Relaxed surfaces of TmZr5 (P-62m)

Miller indices refer to the conventional cell with roughly a = 5.7 Å, c = 5.2 Å. A slab's termination, or an adsorbate's site, needn't be the most stable one. Unless it was free, the lattice is the bulk crystal's, which may come from another functional.

A (0001) slab (2 Tm and 10 Zr atoms), relaxed in RPBE with the first 6 atoms held:
12
Lattice="5.7492 0 0 -2.8746 4.9789 0 0 0 23.1222" pbc="T T F"
Zr 2.003 0 10.257
Zr -1.001 1.734 10.257
Zr 1.873 3.244 10.257
Tm 0 0 12.865
Zr 2.875 1.66 12.865
Zr 0 3.319 12.865
Tm 0 0 7.615
Zr 2.875 1.66 7.861
Zr 0 3.319 7.861
Zr 1.987 0 15.324
Zr -0.994 1.721 15.324
Zr 1.881 3.258 15.324

A (0001) slab (2 Tm and 10 Zr atoms), relaxed in RPBE with the first 6 atoms held:
12
Lattice="5.7492 0 0 -2.8746 4.9789 0 0 0 23.1222" pbc="T T F"
Tm 0 0 6.365
Zr 2.875 1.66 6.611
Zr 0 3.319 6.611
Zr 2.003 0 9.007
Zr -1.001 1.734 9.007
Zr 1.873 3.244 9.007
Tm 0 0 11.681
Zr 2.875 1.66 11.792
Zr 0 3.319 11.792
Zr 1.942 0 14.204
Zr -0.971 1.682 14.204
Zr 1.904 3.297 14.204

A (0001) slab (2 Tm and 10 Zr atoms), relaxed in RPBE with the first 6 atoms held:
12
Lattice="5.7492 0 0 -2.8746 4.9789 0 0 0 23.1222" pbc="T T F"
Zr 1.987 0 6.548
Zr -0.994 1.721 6.548
Zr 1.881 3.258 6.548
Tm 0 0 9.007
Zr 2.875 1.66 9.007
Zr 0 3.319 9.007
Zr 1.895 0 11.773
Zr -0.947 1.641 11.773
Zr 1.927 3.338 11.773
Zr 2.875 1.66 14.106
Zr 0 3.319 14.106
Tm 0 0 14.54

A (0001) slab with OH added as an adsorbate (1 H, 1 O, 6 Tm and 30 Zr atoms), relaxed in RPBE with the first 18 atoms held:
38
Lattice="0 9.9579 0 -8.6238 4.9789 0 0 0 23.1222" pbc="T T F"
Tm 0 0 6.365
Tm -2.875 4.979 6.365
Tm -5.749 9.958 6.365
Zr -2.875 1.66 6.611
Zr -5.749 3.319 6.611
Zr 0 3.319 6.611
Zr -5.749 6.639 6.611
Zr 0 6.639 6.611
Zr -2.875 8.298 6.611
Zr -1.001 1.734 9.007
Zr -3.876 3.244 9.007
Zr -6.621 4.979 9.007
Zr -0.872 4.979 9.007
Zr -3.876 6.713 9.007
Zr -6.751 8.223 9.007
Zr -1.001 8.223 9.007
Zr -3.746 9.958 9.007
Zr -6.751 11.692 9.007
Tm -8.616 4.99 11.712
Tm -2.876 4.977 11.652
Tm -5.746 9.964 11.669
Zr -0.004 3.311 11.833
Zr -5.753 6.632 11.835
Zr -2.877 8.305 11.765
Zr -8.617 11.619 11.766
Zr -2.884 11.614 11.772
Zr -5.747 13.266 11.773
Zr -1.001 1.672 14.248
Zr -3.833 3.317 14.186
Zr -6.675 4.947 14.249
Zr -0.965 5.037 14.189
Zr -3.776 6.662 14.189
Zr -0.986 8.249 14.188
Zr -6.706 8.301 14.233
Zr -3.797 9.951 14.194
Zr -6.732 11.644 14.195
O -7.673 6.626 15.468
H -7.666 6.641 16.442

A (0001) slab with OH added as an adsorbate (1 H, 1 O, 6 Tm and 30 Zr atoms), relaxed in RPBE with the first 18 atoms held:
38
Lattice="0 9.9579 0 -8.6238 4.9789 0 0 0 23.1222" pbc="T T F"
Zr -0.994 1.721 6.548
Zr -3.868 3.258 6.548
Zr -6.636 4.979 6.548
Zr -0.887 4.979 6.548
Zr -3.868 6.7 6.548
Zr -6.743 8.237 6.548
Zr -0.994 8.237 6.548
Zr -3.762 9.958 6.548
Zr -6.743 11.679 6.548
Tm 0 0 9.007
Zr -2.875 1.66 9.007
Zr -5.749 3.319 9.007
Zr 0 3.319 9.007
Tm -2.875 4.979 9.007
Zr -5.749 6.639 9.007
Zr 0 6.639 9.007
Zr -2.875 8.298 9.007
Tm -5.749 9.958 9.007
Zr -3.846 3.306 11.746
Zr -3.846 6.653 11.746
Zr -0.956 1.666 11.751
Zr -6.729 4.979 11.756
Zr -0.933 4.979 11.825
Zr -6.72 8.31 11.792
Zr -0.956 8.292 11.751
Zr -3.805 9.958 11.764
Zr -6.719 11.605 11.792
Zr -2.847 1.69 14.113
Zr -5.763 3.35 14.098
Zr -5.762 6.607 14.098
Zr -2.847 8.268 14.113
Zr -8.598 8.271 14.182
Zr -8.598 11.645 14.181
Tm -2.932 4.979 14.426
Tm -5.685 9.958 14.497
Tm -0.027 9.958 14.501
O -7.778 9.958 15.518
H -7.952 9.959 16.476

A (0001) slab with OH added as an adsorbate (1 H, 1 O, 6 Tm and 30 Zr atoms), relaxed in RPBE with the first 18 atoms held:
38
Lattice="0 9.9579 0 -8.6238 4.9789 0 0 0 23.1222" pbc="T T F"
Tm 0 0 6.365
Tm -2.875 4.979 6.365
Tm -5.749 9.958 6.365
Zr -2.875 1.66 6.611
Zr -5.749 3.319 6.611
Zr 0 3.319 6.611
Zr -5.749 6.639 6.611
Zr 0 6.639 6.611
Zr -2.875 8.298 6.611
Zr -1.001 1.734 9.007
Zr -3.876 3.244 9.007
Zr -6.621 4.979 9.007
Zr -0.872 4.979 9.007
Zr -3.876 6.713 9.007
Zr -6.751 8.223 9.007
Zr -1.001 8.223 9.007
Zr -3.746 9.958 9.007
Zr -6.751 11.692 9.007
Tm -0.006 0.016 11.693
Tm -2.884 4.964 11.691
Zr -0.001 6.639 11.699
Tm -5.731 9.956 11.693
Zr -2.873 1.659 11.839
Zr -5.769 3.35 11.793
Zr -5.748 6.639 11.802
Zr -8.586 8.301 11.793
Zr -2.89 8.266 11.792
Zr -0.905 5.019 14.143
Zr -0.949 8.233 14.143
Zr -6.771 11.644 14.143
Zr -6.689 5.017 14.248
Zr -3.871 6.635 14.246
Zr -6.684 8.263 14.247
Zr -0.979 1.721 14.278
Zr -3.873 3.271 14.276
Zr -3.767 9.945 14.277
O -2.876 11.616 15.594
H -2.876 11.617 16.568
